Relaxed structures from a DFT study of Ga on Si's site at the Si core of the basal 90° Shockley partial in SiC (P63mc)

They can include metastable forms and reference structures, such as a clean host or a free molecule. Learned potentials proposed many of the starting structures, and made any amorphous part.

The defect in the dipole's cell (C448GaSi447, net moment 1 μB), relaxed in r2SCAN:
896
Lattice="19.5527 -20.1928 -1.5565 17.7566 20.1928 1.5522 0 0 12.3107" pbc="T T T"
Si 8.974 -2.386 -0.185
C 8.889 -5.503 -0.064
C 17.577 -17.964 -0.014
Si 19.369 -17.342 -0.009
C 19.455 -15.449 -0.01
Si 15.939 -14.794 -0.011
Si 21.243 -14.824 -0.011
C 15.971 -12.903 -0.011
C 21.284 -12.922 -0.013
Si 14.208 -12.27 -0.012
Si 19.512 -12.288 -0.012
Si 24.853 -12.312 -0.02
C 14.205 -10.397 -0.012
C 19.521 -10.396 -0.011
C 24.865 -10.4 -0.014
Si 12.429 -9.788 -0.014
Si 17.743 -9.765 -0.011
Si 23.084 -9.757 -0.012
Si 28.433 -9.763 -0.016
C 12.412 -7.914 -0.019
C 17.721 -7.872 -0.01
C 23.076 -7.846 -0.009
C 28.441 -7.834 -0.01
Si 8.883 -7.352 -0.036
Si 14.171 -7.281 -0.012
Si 19.49 -7.241 -0.009
Si 24.858 -7.201 -0.008
Si 30.234 -7.208 -0.018
C 14.13 -5.404 -0.009
C 19.437 -5.351 -0.007
C 24.83 -5.289 -0.003
C 30.259 -5.292 -0.023
Si 10.644 -4.886 -0.019
Si 5.408 -4.812 -0.022
Si 15.874 -4.748 -0.006
Si 21.202 -4.708 -0.007
Si 32.078 -4.688 -0.012
Si 26.621 -4.622 0.027
C 10.652 -3.055 -0.009
C 5.49 -2.926 -0.019
C 15.774 -2.857 0.002
C 21.088 -2.812 -0.008
C 32.156 -2.781 -0.017
Si 13.989 -2.254 0.004
Si 3.789 -2.238 0.01
Si 19.267 -2.199 -0.003
Si 24.667 -2.127 0.016
Si 30.363 -2.11 -0.029
C 13.785 -0.366 0.028
C 19.059 -0.313 0
C 36.008 -0.303 -0.005
C 26.57 -2.69 0.086
C 4.054 -0.346 0.071
Si 5.932 0.243 0.122
Si 11.991 0.229 0.071
Ga 27.3 0.521 0.253
Si 9.406 0.204 1.202
C 8.071 -3.027 1.362
C 8.968 2.095 1.413
C 20.231 -17.98 1.533
C 22.12 -15.467 1.529
C 16.806 -15.431 1.527
Si 23.92 -14.852 1.522
Si 18.584 -14.808 1.527
C 13.327 -12.879 1.527
C 18.624 -12.912 1.527
C 23.954 -12.94 1.521
Si 16.857 -12.28 1.527
Si 22.178 -12.296 1.525
C 11.549 -10.407 1.526
C 16.86 -10.396 1.527
C 22.191 -10.396 1.527
C 27.54 -10.411 1.522
Si 9.773 -9.805 1.522
Si 15.085 -9.774 1.527
Si 20.409 -9.762 1.528
Si 25.76 -9.757 1.525
C 9.765 -7.941 1.51
C 15.063 -7.891 1.526
C 20.391 -7.862 1.53
C 25.761 -7.835 1.53
Si 11.529 -7.323 1.525
Si 16.824 -7.256 1.529
Si 22.167 -7.228 1.53
Si 27.548 -7.191 1.534
C 6.256 -5.455 1.515
C 11.509 -5.462 1.529
C 16.773 -5.37 1.532
C 22.119 -5.332 1.532
C 27.555 -5.272 1.546
Si 8.029 -4.876 1.457
Si 13.242 -4.786 1.53
Si 18.527 -4.726 1.533
Si 23.893 -4.68 1.534
Si 29.383 -4.659 1.531
C 2.887 -2.871 1.541
C 13.168 -2.895 1.542
C 18.413 -2.833 1.536
C 23.78 -2.783 1.536
C 29.45 -2.765 1.531
Si 6.372 -2.358 1.526
Si 11.396 -2.31 1.526
Si 16.61 -2.216 1.542
Si 21.942 -2.179 1.535
Si 33.111 -2.172 1.527
C 21.703 -0.294 1.532
C 33.353 -0.279 1.502
Si 19.897 0.328 1.54
Si 35.157 0.337 1.524
Si 29.898 0.403 1.537
Si 25.03 0.525 1.483
C 19.73 2.22 1.542
Si 5.182 2.796 1.544
Si 10.753 2.757 1.515
Si 16.155 2.822 1.546
Si 21.474 2.866 1.541
Si 31.853 2.897 1.543
C 5.249 4.697 1.535
C 10.688 4.659 1.53
C 16.069 4.712 1.542
C 21.399 4.749 1.545
C 31.921 4.783 1.542
Si 7.056 5.307 1.508
Si 12.47 5.316 1.539
Si 17.839 5.355 1.542
Si 23.151 5.402 1.549
Si 28.428 5.464 1.546
C 7.078 7.228 1.526
C 12.444 7.226 1.54
C 17.798 7.25 1.543
C 23.12 7.281 1.546
C 28.426 7.328 1.542
Si 10.655 7.853 1.537
Si 16.013 7.87 1.542
Si 21.343 7.887 1.543
Si 26.651 7.919 1.547
C 10.658 9.771 1.541
C 16.007 9.765 1.543
C 21.329 9.765 1.542
C 26.644 9.779 1.537
Si 14.229 10.402 1.543
Si 19.558 10.396 1.543
Si 24.867 10.385 1.539
C 14.251 12.309 1.546
C 19.571 12.287 1.544
C 24.865 12.252 1.534
Si 16.039 12.93 1.546
Si 21.347 12.899 1.541
C 16.094 14.825 1.549
C 21.388 14.781 1.542
Si 17.89 15.45 1.549
Si 27.652 -2.101 1.62
C 11.155 -0.421 1.592
C 1.343 -0.317 1.551
C 16.393 -0.331 1.559
Si 3.151 0.302 1.567
Si 14.571 0.285 1.583
C 3.353 2.194 1.551
C 14.383 2.178 1.55
C 30.075 2.296 1.556
C 24.934 2.366 1.555
Si 26.689 2.991 1.591
C 26.665 4.851 1.575
C 18.002 17.347 1.555
Si 16.253 17.995 1.552
C 6.745 -0.523 1.758
C 28.124 -0.285 1.83
C 8.277 -0.527 2.471
Si 8.808 -2.357 2.905
Si 8.882 -7.339 3.045
C 8.878 -5.478 3.019
Si 10.617 -4.83 3.049
C 24.382 -0.252 3.037
C 30.805 -0.244 3.019
Si 7.942 2.719 2.971
C 7.955 4.641 3.026
C 17.574 -17.964 3.065
Si 19.366 -17.341 3.069
C 19.452 -15.448 3.067
Si 15.95 -14.78 3.067
Si 21.241 -14.823 3.066
C 15.978 -12.895 3.067
C 21.282 -12.921 3.064
Si 14.209 -12.275 3.068
Si 19.511 -12.288 3.066
Si 24.855 -12.313 3.058
C 14.207 -10.402 3.066
C 19.52 -10.396 3.067
C 24.867 -10.401 3.064
Si 12.432 -9.792 3.064
Si 17.742 -9.766 3.067
Si 23.084 -9.759 3.066
Si 28.433 -9.762 3.064
C 12.418 -7.924 3.059
C 17.72 -7.873 3.068
C 23.075 -7.848 3.069
C 28.442 -7.834 3.073
Si 14.173 -7.282 3.063
Si 19.489 -7.242 3.069
Si 24.857 -7.204 3.069
Si 30.234 -7.207 3.075
C 14.133 -5.405 3.064
C 19.435 -5.352 3.072
C 24.829 -5.295 3.071
C 30.261 -5.29 3.083
Si 5.408 -4.818 3.064
Si 15.874 -4.746 3.071
Si 21.199 -4.71 3.071
Si 32.085 -4.695 3.074
Si 26.618 -4.629 3.077
C 5.495 -2.94 3.072
C 10.575 -2.936 3.056
C 15.771 -2.852 3.079
C 21.081 -2.816 3.072
C 32.177 -2.799 3.079
C 26.561 -2.701 3.084
Si 3.784 -2.248 3.08
Si 13.98 -2.247 3.086
Si 19.264 -2.2 3.075
Si 24.677 -2.136 3.055
Si 30.403 -2.11 3.068
C 13.7 -0.365 3.14
C 3.972 -0.35 3.11
C 19.049 -0.315 3.073
C 35.999 -0.301 3.074
Si 5.765 0.24 3.146
Si 0.502 0.321 3.093
Si 17.248 0.311 3.086
Si 22.535 0.359 3.065
Si 32.555 0.365 3.052
C 6.068 2.131 3.067
C 11.663 2.12 3.086
C 17.072 2.204 3.082
C 22.359 2.246 3.083
C 32.708 2.258 3.076
Si 2.487 2.83 3.092
Si 13.454 2.782 3.09
Si 18.827 2.843 3.079
Si 24.079 2.927 3.107
Si 34.484 2.872 3.076
Si 29.278 3.004 3.095
C 13.378 4.681 3.08
C 18.742 4.73 3.08
C 24.034 4.797 3.098
C 29.301 4.856 3.082
Si 9.759 5.278 3.065
Si 15.158 5.335 3.082
Si 20.502 5.374 3.082
Si 25.785 5.449 3.105
Si 31.071 5.44 3.081
C 9.758 7.207 3.075
C 15.122 7.239 3.081
C 20.464 7.262 3.081
C 25.769 7.314 3.09
Si 7.978 7.862 3.069
Si 13.333 7.86 3.081
Si 18.683 7.878 3.081
Si 23.994 7.905 3.084
Si 29.311 7.922 3.081
C 13.332 9.767 3.082
C 18.672 9.765 3.081
C 23.983 9.771 3.079
Si 11.553 10.418 3.081
Si 16.898 10.399 3.082
Si 22.211 10.391 3.08
C 11.568 12.342 3.084
C 16.918 12.298 3.084
C 22.216 12.271 3.08
Si 18.699 12.918 3.083
Si 23.99 12.869 3.073
Si 13.365 12.952 3.083
C 18.752 14.808 3.086
C 13.409 14.852 3.085
Si 20.538 15.428 3.084
Si 15.22 15.468 3.087
C 15.324 17.367 3.088
Si 18.91 17.979 3.094
Si 11.821 0.22 3.187
C 27.532 2.378 3.151
Si 27.868 0.567 3.479
Si 8.339 0.213 4.293
C 8.057 -3.006 4.496
Si 29.969 0.544 4.488
C 8.796 2.081 4.502
C 20.23 -17.978 4.607
Si 22.037 -17.36 4.61
C 22.119 -15.465 4.603
C 16.805 -15.433 4.606
Si 23.919 -14.85 4.597
Si 18.584 -14.809 4.607
C 13.323 -12.887 4.606
C 18.623 -12.913 4.606
C 23.953 -12.939 4.597
Si 16.857 -12.28 4.606
Si 22.178 -12.296 4.602
C 11.55 -10.407 4.602
C 16.86 -10.396 4.606
C 22.191 -10.396 4.605
C 27.539 -10.412 4.599
Si 9.774 -9.805 4.597
Si 15.085 -9.773 4.604
Si 20.409 -9.762 4.606
Si 25.76 -9.757 4.603
C 9.766 -7.942 4.583
C 15.062 -7.889 4.604
C 20.392 -7.861 4.608
C 25.76 -7.833 4.608
Si 11.528 -7.321 4.589
Si 16.824 -7.255 4.607
Si 22.169 -7.226 4.608
Si 27.544 -7.183 4.613
C 6.256 -5.461 4.597
C 11.507 -5.456 4.582
C 16.772 -5.37 4.61
C 22.123 -5.328 4.61
C 27.534 -5.249 4.625
Si 8.02 -4.867 4.556
Si 13.248 -4.797 4.604
Si 18.526 -4.726 4.611
Si 23.901 -4.675 4.61
Si 29.337 -4.606 4.608
C 2.89 -2.865 4.621
C 13.182 -2.917 4.614
C 18.411 -2.833 4.614
C 23.804 -2.773 4.607
C 29.333 -2.63 4.605
Si 11.415 -2.364 4.626
Si 6.376 -2.299 4.609
Si 16.611 -2.217 4.618
Si 21.946 -2.176 4.608
Si 33.125 -2.174 4.608
C 1.358 -0.317 4.641
C 16.406 -0.331 4.624
C 21.683 -0.296 4.59
C 33.359 -0.281 4.604
Si 14.596 0.287 4.641
Si 19.886 0.328 4.607
Si 35.158 0.338 4.616
Si 25.109 0.386 4.621
C 3.367 2.188 4.634
C 14.399 2.18 4.623
C 19.721 2.22 4.617
C 24.959 2.284 4.637
C 30.145 2.395 4.623
Si 10.684 2.684 4.599
Si 5.202 2.781 4.628
Si 16.162 2.825 4.621
Si 21.463 2.866 4.619
Si 31.893 2.94 4.618
C 10.655 4.619 4.61
C 5.256 4.686 4.615
C 16.073 4.714 4.619
C 21.394 4.751 4.621
C 26.662 4.837 4.647
C 31.942 4.812 4.618
Si 7.064 5.293 4.588
Si 12.453 5.295 4.616
Si 17.841 5.357 4.62
Si 23.141 5.416 4.625
Si 28.426 5.451 4.63
C 7.08 7.221 4.604
C 12.436 7.215 4.618
C 17.8 7.251 4.62
C 23.115 7.29 4.622
C 28.426 7.319 4.622
Si 10.653 7.854 4.614
Si 16.014 7.87 4.62
Si 21.34 7.89 4.621
Si 26.651 7.917 4.625
C 10.658 9.771 4.618
C 16.007 9.765 4.62
C 21.327 9.767 4.619
C 26.644 9.777 4.615
Si 14.23 10.405 4.62
Si 19.557 10.397 4.62
Si 24.868 10.386 4.616
C 14.251 12.312 4.622
C 19.57 12.287 4.622
C 24.867 12.256 4.611
Si 16.04 12.931 4.622
Si 21.345 12.898 4.62
C 16.094 14.825 4.624
C 21.388 14.779 4.621
Si 17.89 15.451 4.626
C 18.002 17.35 4.632
Si 16.251 17.995 4.629
Si 27.374 -2.067 4.673
C 6.593 -0.403 4.688
Si 3.178 0.298 4.667
Si 26.67 2.977 4.673
C 11.025 -0.534 4.836
C 26.877 -0.236 4.812
C 9.483 -0.554 5.513
Si 8.974 -2.386 5.97
C 17.58 -17.964 6.142
Si 19.37 -17.342 6.146
C 19.455 -15.449 6.145
Si 15.94 -14.794 6.144
Si 21.243 -14.824 6.144
C 15.971 -12.903 6.144
C 21.284 -12.922 6.142
Si 14.206 -12.273 6.143
Si 19.513 -12.288 6.144
Si 24.853 -12.312 6.136
C 14.205 -10.399 6.142
C 19.521 -10.396 6.144
C 24.865 -10.401 6.141
Si 12.43 -9.787 6.14
Si 17.743 -9.765 6.144
Si 23.084 -9.758 6.144
Si 28.433 -9.764 6.139
C 12.412 -7.914 6.136
C 17.72 -7.872 6.145
C 23.075 -7.847 6.147
C 28.443 -7.836 6.145
Si 8.883 -7.352 6.119
Si 14.171 -7.281 6.143
Si 19.489 -7.241 6.147
Si 24.858 -7.202 6.148
Si 30.234 -7.208 6.137
C 8.889 -5.503 6.092
C 14.13 -5.404 6.147
C 19.435 -5.351 6.149
C 30.26 -5.291 6.133
Si 10.644 -4.886 6.136
Si 5.408 -4.812 6.134
Si 15.875 -4.747 6.15
Si 21.2 -4.708 6.149
Si 32.081 -4.69 6.143
C 10.653 -3.055 6.146
C 5.49 -2.926 6.136
C 21.083 -2.813 6.148
C 32.163 -2.785 6.138
Si 30.376 -2.108 6.126
C 24.226 -0.264 6.116
C 36.009 -0.303 6.149
C 30.656 -0.218 6.081
Si 22.484 0.35 6.138
Si 32.501 0.371 6.125
C 11.69 2.121 6.142
Si 7.953 2.722 6.09
C 7.958 4.644 6.125
Si 9.759 5.282 6.144
Si 7.978 7.861 6.146
C 24.828 -5.291 6.154
Si 26.618 -4.624 6.185
C 15.775 -2.856 6.157
C 26.561 -2.69 6.244
Si 13.989 -2.253 6.159
Si 3.789 -2.238 6.166
Si 19.264 -2.198 6.153
Si 24.64 -2.12 6.173
C 13.786 -0.366 6.184
C 4.054 -0.346 6.226
C 19.051 -0.313 6.156
Si 11.992 0.229 6.227
Si 0.497 0.323 6.167
Si 17.239 0.311 6.168
C 6.099 2.14 6.184
C 17.068 2.204 6.163
C 22.345 2.246 6.154
C 32.701 2.258 6.155
C 27.513 2.355 6.223
Si 13.466 2.794 6.153
Si 18.825 2.841 6.16
Si 24.064 2.936 6.157
Si 29.268 2.95 6.175
Si 34.482 2.869 6.158
C 13.383 4.688 6.156
C 18.741 4.729 6.159
C 24.027 4.804 6.158
C 29.293 4.823 6.167
Si 15.161 5.338 6.157
Si 20.501 5.373 6.161
Si 25.782 5.447 6.178
Si 31.064 5.427 6.159
C 9.759 7.209 6.152
C 15.124 7.24 6.158
C 20.463 7.262 6.16
C 25.769 7.313 6.165
Si 13.335 7.859 6.156
Si 18.683 7.878 6.16
Si 23.993 7.905 6.161
Si 29.311 7.923 6.159
C 13.334 9.764 6.157
C 18.672 9.765 6.159
C 23.983 9.771 6.156
Si 11.555 10.413 6.158
Si 16.898 10.399 6.16
Si 22.211 10.391 6.158
C 11.574 12.33 6.162
C 16.918 12.298 6.161
C 22.216 12.27 6.157
Si 13.368 12.948 6.163
Si 18.699 12.919 6.161
Si 23.99 12.866 6.152
C 13.416 14.848 6.166
C 18.752 14.809 6.163
Si 20.538 15.43 6.163
Si 15.224 15.466 6.165
C 15.333 17.365 6.168
Si 18.912 17.98 6.174
Si 5.931 0.243 6.278
Si 27.165 0.539 6.528
Si 9.406 0.204 7.357
C 8.071 -3.027 7.517
Si 8.029 -4.876 7.612
Si 25.073 0.535 7.568
C 8.968 2.095 7.568
C 20.231 -17.98 7.689
C 22.12 -15.467 7.685
C 16.807 -15.431 7.682
Si 23.92 -14.852 7.677
Si 18.585 -14.808 7.682
C 13.327 -12.879 7.683
C 18.624 -12.912 7.682
C 23.954 -12.94 7.677
Si 16.857 -12.28 7.681
Si 22.178 -12.297 7.681
C 11.55 -10.406 7.68
C 16.86 -10.396 7.682
C 22.191 -10.396 7.682
C 27.54 -10.411 7.677
Si 9.773 -9.805 7.678
Si 15.085 -9.774 7.681
Si 20.408 -9.763 7.684
Si 25.76 -9.757 7.68
C 9.764 -7.94 7.666
C 15.063 -7.891 7.681
C 20.391 -7.863 7.685
C 25.762 -7.836 7.685
Si 11.529 -7.323 7.681
Si 16.824 -7.255 7.684
Si 22.166 -7.228 7.686
Si 27.55 -7.194 7.688
C 6.256 -5.455 7.67
C 11.509 -5.462 7.684
C 16.773 -5.37 7.688
C 22.117 -5.333 7.688
C 27.558 -5.278 7.697
Si 13.242 -4.786 7.685
Si 18.527 -4.726 7.689
Si 23.89 -4.68 7.69
Si 29.385 -4.66 7.686
C 2.887 -2.871 7.696
C 13.168 -2.895 7.697
C 18.413 -2.832 7.693
C 23.771 -2.786 7.694
C 29.455 -2.763 7.686
Si 6.372 -2.358 7.681
Si 11.396 -2.31 7.681
Si 16.611 -2.216 7.699
Si 21.936 -2.176 7.691
Si 33.116 -2.173 7.682
C 11.156 -0.421 7.748
C 1.343 -0.317 7.707
C 16.394 -0.33 7.717
C 21.683 -0.294 7.689
C 33.36 -0.28 7.659
Si 3.151 0.302 7.723
Si 14.571 0.285 7.74
Si 19.89 0.328 7.698
Si 35.16 0.337 7.681
Si 29.933 0.394 7.673
C 3.353 2.194 7.706
C 14.383 2.178 7.706
C 19.725 2.221 7.698
C 30.085 2.289 7.71
C 24.91 2.389 7.706
Si 5.181 2.796 7.699
Si 10.753 2.757 7.67
Si 16.155 2.822 7.702
Si 21.468 2.866 7.697
Si 31.859 2.896 7.698
C 5.249 4.697 7.691
C 10.689 4.659 7.686
C 16.069 4.712 7.698
C 21.396 4.75 7.7
C 31.922 4.782 7.697
C 26.664 4.852 7.724
Si 7.056 5.307 7.664
Si 12.47 5.315 7.694
Si 17.839 5.355 7.698
Si 23.146 5.406 7.705
Si 28.426 5.462 7.701
C 7.078 7.228 7.682
C 12.444 7.226 7.696
C 17.799 7.25 7.698
C 23.118 7.284 7.701
C 28.426 7.327 7.696
Si 10.655 7.853 7.693
Si 16.013 7.87 7.698
Si 21.341 7.888 7.699
Si 26.651 7.921 7.7
C 10.659 9.77 7.696
C 16.007 9.764 7.699
C 21.328 9.766 7.697
C 26.644 9.781 7.692
Si 14.229 10.402 7.698
Si 19.557 10.397 7.698
Si 24.867 10.385 7.694
C 14.251 12.308 7.701
C 19.571 12.287 7.699
C 24.865 12.252 7.69
Si 16.04 12.93 7.701
Si 21.346 12.899 7.697
C 16.095 14.824 7.704
C 21.388 14.781 7.698
Si 17.891 15.45 7.704
C 18.003 17.346 7.71
Si 16.254 17.995 7.707
Si 27.662 -2.099 7.754
Si 26.662 2.997 7.751
C 6.745 -0.523 7.914
C 28.17 -0.244 7.864
C 8.277 -0.527 8.627
Si 8.808 -2.357 9.061
Si 7.942 2.719 9.127
C 17.572 -17.964 9.222
Si 19.365 -17.341 9.225
C 19.452 -15.448 9.222
Si 15.95 -14.78 9.221
Si 21.241 -14.823 9.221
C 15.978 -12.895 9.222
C 21.282 -12.921 9.22
Si 14.21 -12.272 9.222
Si 19.511 -12.288 9.222
Si 24.855 -12.314 9.213
C 14.208 -10.4 9.221
C 19.52 -10.396 9.223
C 24.867 -10.402 9.219
Si 12.432 -9.792 9.219
Si 17.742 -9.766 9.222
Si 23.084 -9.759 9.221
Si 28.433 -9.763 9.219
C 12.418 -7.924 9.214
C 17.72 -7.873 9.223
C 23.075 -7.848 9.224
C 28.442 -7.835 9.228
Si 8.882 -7.339 9.2
Si 14.173 -7.282 9.218
Si 19.489 -7.242 9.224
Si 24.857 -7.204 9.224
Si 30.235 -7.208 9.23
C 8.878 -5.478 9.175
C 14.133 -5.405 9.22
C 19.435 -5.352 9.227
C 24.829 -5.296 9.225
C 30.262 -5.293 9.237
Si 5.408 -4.818 9.22
Si 10.617 -4.83 9.204
Si 15.874 -4.746 9.227
Si 21.2 -4.709 9.228
Si 32.086 -4.697 9.229
Si 26.62 -4.633 9.222
C 5.495 -2.94 9.228
C 10.575 -2.936 9.211
C 15.771 -2.852 9.235
C 21.082 -2.815 9.232
C 32.181 -2.802 9.233
C 26.567 -2.714 9.214
Si 3.784 -2.248 9.236
Si 13.98 -2.247 9.241
Si 19.265 -2.199 9.233
Si 24.682 -2.122 9.198
Si 30.41 -2.114 9.225
C 19.052 -0.315 9.235
C 35.998 -0.301 9.233
C 24.384 -0.239 9.153
C 30.814 -0.248 9.174
Si 0.502 0.321 9.25
Si 17.25 0.312 9.245
Si 22.551 0.359 9.203
Si 32.559 0.362 9.21
C 6.068 2.131 9.222
C 11.663 2.12 9.242
C 17.073 2.204 9.239
C 22.355 2.247 9.237
C 32.71 2.257 9.231
Si 2.487 2.83 9.248
Si 13.454 2.782 9.245
Si 18.828 2.843 9.236
Si 34.485 2.872 9.231
Si 29.277 3.002 9.243
C 7.955 4.641 9.181
C 13.378 4.681 9.236
C 18.743 4.73 9.237
C 29.301 4.855 9.235
Si 9.759 5.278 9.22
Si 15.158 5.335 9.238
Si 20.502 5.374 9.238
Si 31.071 5.439 9.236
C 9.759 7.207 9.23
C 15.123 7.238 9.237
C 20.464 7.262 9.238
C 25.768 7.32 9.241
Si 7.978 7.861 9.224
Si 13.334 7.86 9.237
Si 18.684 7.878 9.237
Si 23.993 7.907 9.239
Si 29.311 7.923 9.235
C 13.332 9.766 9.238
C 18.672 9.765 9.237
C 23.982 9.773 9.234
Si 11.553 10.418 9.236
Si 16.898 10.399 9.237
Si 22.21 10.392 9.236
C 11.569 12.341 9.239
C 16.918 12.298 9.239
C 22.216 12.272 9.235
Si 18.699 12.918 9.239
Si 23.989 12.869 9.228
Si 13.366 12.951 9.239
C 18.752 14.808 9.242
C 13.411 14.851 9.24
Si 20.538 15.428 9.24
Si 15.221 15.467 9.242
C 15.327 17.366 9.244
Si 18.91 17.979 9.25
C 13.7 -0.365 9.296
C 3.972 -0.35 9.265
Si 5.765 0.24 9.301
Si 11.821 0.22 9.343
C 27.527 2.381 9.29
Si 24.073 2.932 9.255
C 24.031 4.804 9.254
Si 25.781 5.456 9.255
Si 27.866 0.561 9.554
Si 8.339 0.213 10.448
Si 29.957 0.548 10.628
C 9.765 -7.943 10.739
Si 11.528 -7.321 10.744
C 11.507 -5.457 10.737
Si 8.02 -4.867 10.711
C 8.057 -3.006 10.651
C 21.714 -0.293 10.749
Si 25.133 0.386 10.73
C 8.796 2.081 10.658
Si 7.064 5.293 10.743
C 20.229 -17.978 10.762
Si 22.036 -17.36 10.766
C 22.119 -15.465 10.759
C 16.804 -15.433 10.761
Si 23.919 -14.85 10.752
Si 18.583 -14.809 10.762
C 13.327 -12.879 10.761
C 18.623 -12.913 10.761
C 23.953 -12.939 10.752
Si 16.857 -12.28 10.762
Si 22.178 -12.296 10.758
C 11.55 -10.406 10.758
C 16.86 -10.396 10.762
C 22.191 -10.396 10.76
C 27.539 -10.412 10.755
Si 9.773 -9.806 10.753
Si 15.085 -9.772 10.76
Si 20.409 -9.761 10.761
Si 25.76 -9.756 10.758
C 15.062 -7.889 10.759
C 20.393 -7.86 10.763
C 25.76 -7.833 10.763
Si 16.824 -7.255 10.762
Si 22.17 -7.224 10.763
Si 27.544 -7.182 10.767
C 6.257 -5.461 10.752
C 16.772 -5.37 10.765
C 22.127 -5.326 10.765
C 27.534 -5.25 10.776
Si 13.248 -4.797 10.759
Si 18.526 -4.726 10.767
Si 23.906 -4.671 10.764
Si 29.337 -4.608 10.761
C 2.89 -2.865 10.776
C 13.182 -2.917 10.769
C 18.412 -2.834 10.771
C 23.816 -2.765 10.761
C 29.333 -2.636 10.755
Si 11.415 -2.364 10.782
Si 6.376 -2.299 10.764
Si 16.612 -2.217 10.774
Si 21.957 -2.176 10.763
Si 33.123 -2.174 10.765
Si 27.371 -2.081 10.802
C 6.593 -0.403 10.843
C 1.358 -0.317 10.797
C 16.407 -0.331 10.781
C 26.855 -0.286 10.815
C 33.352 -0.281 10.766
Si 3.178 0.298 10.822
Si 14.596 0.287 10.797
Si 19.901 0.328 10.766
Si 35.154 0.338 10.775
C 3.367 2.188 10.79
C 14.399 2.18 10.779
C 19.726 2.22 10.775
C 24.967 2.285 10.779
C 30.141 2.397 10.774
Si 10.684 2.684 10.754
Si 5.202 2.781 10.783
Si 16.163 2.825 10.777
Si 21.468 2.865 10.774
Si 31.891 2.94 10.771
Si 26.676 2.995 10.817
C 10.655 4.619 10.765
C 5.256 4.686 10.771
C 16.073 4.714 10.775
C 21.397 4.75 10.778
C 31.942 4.813 10.773
C 26.661 4.853 10.789
Si 12.453 5.295 10.771
Si 17.842 5.357 10.776
Si 23.145 5.415 10.783
Si 28.428 5.457 10.782
C 7.08 7.221 10.759
C 12.436 7.215 10.773
C 17.8 7.251 10.776
C 23.116 7.29 10.78
C 28.427 7.324 10.776
Si 10.653 7.853 10.769
Si 16.014 7.87 10.775
Si 21.341 7.89 10.777
Si 26.651 7.918 10.779
C 10.658 9.771 10.773
C 16.007 9.765 10.776
C 21.327 9.767 10.775
C 26.643 9.778 10.77
Si 14.23 10.404 10.776
Si 19.557 10.397 10.776
Si 24.868 10.387 10.771
C 14.251 12.311 10.778
C 19.57 12.287 10.777
C 24.866 12.257 10.766
Si 16.04 12.931 10.778
Si 21.345 12.898 10.775
C 16.094 14.825 10.78
C 21.388 14.779 10.776
Si 17.89 15.451 10.781
C 18.002 17.35 10.788
Si 16.251 17.995 10.785
C 11.025 -0.534 10.992
C 9.483 -0.554 11.668
C 30.617 -0.214 12.244
Si 7.953 2.722 12.246
C 24.299 -0.255 12.279
Si 0.497 0.323 12.323
Si 17.243 0.311 12.323
Si 22.515 0.357 12.297
Si 32.483 0.374 12.284
C 6.099 2.14 12.339
C 11.69 2.121 12.297
C 17.071 2.204 12.319
C 22.358 2.247 12.311
C 32.694 2.258 12.311
Si 13.466 2.794 12.309
Si 18.828 2.841 12.315
Si 24.082 2.927 12.304
Si 34.478 2.868 12.313
Si 29.272 2.976 12.325
C 7.958 4.644 12.281
C 13.383 4.688 12.311
C 18.743 4.729 12.315
C 24.036 4.796 12.316
C 29.305 4.844 12.32
Si 9.759 5.282 12.3
Si 15.161 5.338 12.312
Si 20.503 5.373 12.316
Si 25.789 5.445 12.333
Si 31.069 5.437 12.313
C 9.759 7.209 12.307
C 15.124 7.24 12.313
C 20.464 7.261 12.316
C 25.77 7.313 12.321
Si 7.978 7.861 12.302
Si 13.335 7.859 12.311
Si 18.684 7.878 12.315
Si 23.995 7.904 12.317
Si 29.312 7.924 12.314
C 13.334 9.764 12.313
C 18.672 9.765 12.315
C 23.983 9.771 12.312
Si 11.555 10.413 12.313
Si 16.898 10.399 12.315
Si 22.211 10.391 12.313
C 11.574 12.33 12.317
C 16.918 12.298 12.317
C 22.216 12.27 12.312
Si 13.368 12.948 12.319
Si 18.699 12.919 12.316
Si 23.99 12.866 12.307
C 13.416 14.848 12.322
C 18.752 14.809 12.319
Si 20.538 15.43 12.318
Si 15.223 15.467 12.321
C 15.331 17.365 12.325
Si 18.911 17.98 12.33
C 27.525 2.449 12.357
